Relaxed structures: P4/mmm NbIr(101) on P63/mmc TiSe(10-10)

5 cells of NbIr(101) on 3 of TiSe(10-10), with [1-2-1] along [1-21-3]; the film is strained by +3.9% and −2.7% in the plane and −0.6% along its normal. The learned potential PET-MAD placed the film on the substrate, for up to three pairs of terminations. DFT then relaxed up to 6 Å on each side of the interface, with the rest of the substrate held and the rest of the film rigid, and the same atoms of each slab alone.

The interface (30 Ir, 30 Nb, 24 Se and 24 Ti atoms), relaxed in r2SCAN+rVV10:
108
Lattice="3.4147 6.7532 0 -6.8294 6.7532 0 0 0 38.4" pbc="T T F"
Se -0.001 1.687 7.168
Se -3.416 8.441 7.168
Se -0.001 8.441 7.168
Ti -1.709 3.178 8.447
Ti -5.125 6.948 8.449
Ti -1.71 6.948 8.449
Ti 1.705 6.948 8.449
Ti -5.123 9.931 8.447
Ti -1.709 9.931 8.447
Se -3.416 5.065 9.033
Se -0.001 5.065 9.033
Se -3.416 11.819 9.033
Se -5.126 8.443 10.359
Se -1.712 8.443 10.359
Se 1.703 8.443 10.359
Ti -3.418 3.418 11.155
Ti -0.003 3.418 11.155
Ti -3.418 6.711 11.152
Ti -0.003 6.711 11.152
Ti -3.418 10.171 11.155
Ti -3.418 13.464 11.152
Se -5.124 5.067 12.161
Se -1.709 5.067 12.161
Se 1.705 5.067 12.161
Se -0.014 1.678 13.187
Se -3.415 8.439 13.159
Se -0.007 8.433 13.161
Ti -1.74 3.363 14.108
Ti -5.082 6.758 14.125
Ti -1.718 10.151 14.094
Ti -1.715 6.727 14.187
Ti 1.638 6.752 14.156
Ti -5.099 10.13 14.183
Se -3.417 5.084 15.144
Se -3.401 11.802 15.086
Se -0.025 5.02 15.178
Se -1.728 8.478 16.055
Se -5.048 8.452 16.201
Se 1.658 8.418 16.294
Ti -3.187 6.789 17.215
Ti -3.387 10.204 17.16
Ti -0.289 6.656 17.359
Ti 0.288 3.384 17.541
Se 1.86 5.385 17.844
Ti 0.16 0.563 17.883
Se -5.092 5.243 17.945
Ti -0.528 9.589 17.918
Se -1.896 4.622 17.962
Ir -1.085 7.661 19.655
Ir 0.195 2.172 19.833
Nb -3.911 8.278 19.821
Ir -0.481 4.923 19.969
Nb -3.284 5.647 20.005
Ir -1.907 10.291 19.954
Nb -2.433 2.857 20.147
Ir -5.976 6.25 20.119
Nb 1.49 6.862 20.054
Nb -4.591 10.871 20.096
Ir -3.627 4.075 22.236
Ir 1.141 5.419 22.244
Nb -1.552 6.136 22.224
Ir -4.28 6.809 22.224
Nb -2.26 8.797 22.155
Nb -0.23 0.698 22.263
Nb -0.866 3.421 22.259
Ir 0.436 8.118 22.259
Ir -5.025 9.442 22.259
Nb -2.921 11.485 22.346
Ir -1.357 1.859 24.53
Nb 0.692 3.884 24.53
Ir -2.04 4.56 24.53
Nb -4.771 5.235 24.53
Ir 2.741 5.91 24.53
Nb 0.009 6.586 24.53
Ir -2.722 7.261 24.53
Nb -5.454 7.936 24.53
Nb -0.674 9.287 24.53
Ir -3.405 9.962 24.53
Ir 0.334 2.336 26.81
Nb -2.398 3.011 26.81
Ir -0.349 5.037 26.81
Nb -3.081 5.713 26.81
Ir -5.812 6.388 26.81
Nb 1.7 7.063 26.81
Ir -1.032 7.739 26.81
Nb -3.764 8.414 26.81
Ir -1.715 10.44 26.81
Nb -4.447 11.115 26.81
Nb 0.035 0.865 29.116
Nb -0.647 3.566 29.116
Ir -3.417 4.178 29.128
Ir 1.364 5.529 29.128
Nb -1.33 6.267 29.116
Ir -4.1 6.879 29.128
Ir 0.681 8.23 29.128
Nb -2.013 8.968 29.116
Ir -4.782 9.581 29.128
Nb -2.696 11.67 29.116
Ir 0.03 2.293 31.355
Nb -2.683 2.912 31.366
Nb 2.097 4.262 31.366
Ir -0.653 4.995 31.355
Nb -3.366 5.613 31.366
Ir -6.116 6.345 31.355
Nb 1.414 6.963 31.366
Ir -1.336 7.696 31.355
Nb -4.049 8.314 31.366
Ir -2.019 10.397 31.355

The strained slab of P4/mmm NbIr(101) alone (30 Ir and 30 Nb atoms), relaxed in r2SCAN+rVV10:
60
Lattice="3.4147 6.7532 0 -6.8294 6.7532 0 0 0 25.6" pbc="T T F"
Nb 1.189 3.928 7.074
Nb -4.274 5.28 7.074
Nb 0.506 6.63 7.074
Nb -4.957 7.98 7.074
Nb -0.177 9.332 7.074
Ir -0.906 1.863 7.218
Ir -1.589 4.565 7.218
Ir -2.272 7.266 7.218
Ir -2.955 9.967 7.218
Ir -3.638 12.668 7.218
Ir -3.6 4.019 9.31
Ir 1.181 5.369 9.31
Ir -4.283 6.72 9.31
Ir 0.498 8.07 9.31
Ir -4.966 9.421 9.31
Nb -0.175 0.605 9.44
Nb -0.858 3.306 9.44
Nb -1.54 6.008 9.44
Nb -2.223 8.709 9.44
Nb -2.906 11.41 9.44
Ir -1.256 1.804 11.66
Nb 0.793 3.83 11.66
Ir -1.939 4.505 11.66
Nb -4.671 5.181 11.66
Ir 2.842 5.856 11.66
Nb 0.11 6.531 11.66
Ir -2.622 7.207 11.66
Nb -5.353 7.882 11.66
Nb -0.573 9.233 11.66
Ir -3.305 9.908 11.66
Ir 0.435 2.282 13.94
Nb -2.297 2.957 13.94
Ir -0.248 4.983 13.94
Nb -2.98 5.658 13.94
Ir -5.712 6.334 13.94
Nb 1.801 7.009 13.94
Ir -0.931 7.684 13.94
Nb -3.663 8.36 13.94
Ir -1.614 10.386 13.94
Nb -4.346 11.061 13.94
Nb 0.136 0.81 16.246
Nb -0.547 3.511 16.246
Nb -1.23 6.213 16.246
Nb -1.913 8.914 16.246
Nb -2.596 11.615 16.246
Ir -3.316 4.124 16.258
Ir 1.465 5.474 16.258
Ir -3.999 6.825 16.258
Ir 0.782 8.176 16.258
Ir -4.682 9.526 16.258
Ir 0.131 2.239 18.485
Nb -2.582 2.857 18.496
Ir -0.552 4.94 18.485
Nb -3.265 5.558 18.496
Ir -6.015 6.291 18.485
Nb 1.515 6.909 18.496
Ir -1.235 7.641 18.485
Nb -3.948 8.26 18.496
Ir -1.918 10.343 18.485
Nb -4.631 10.961 18.496
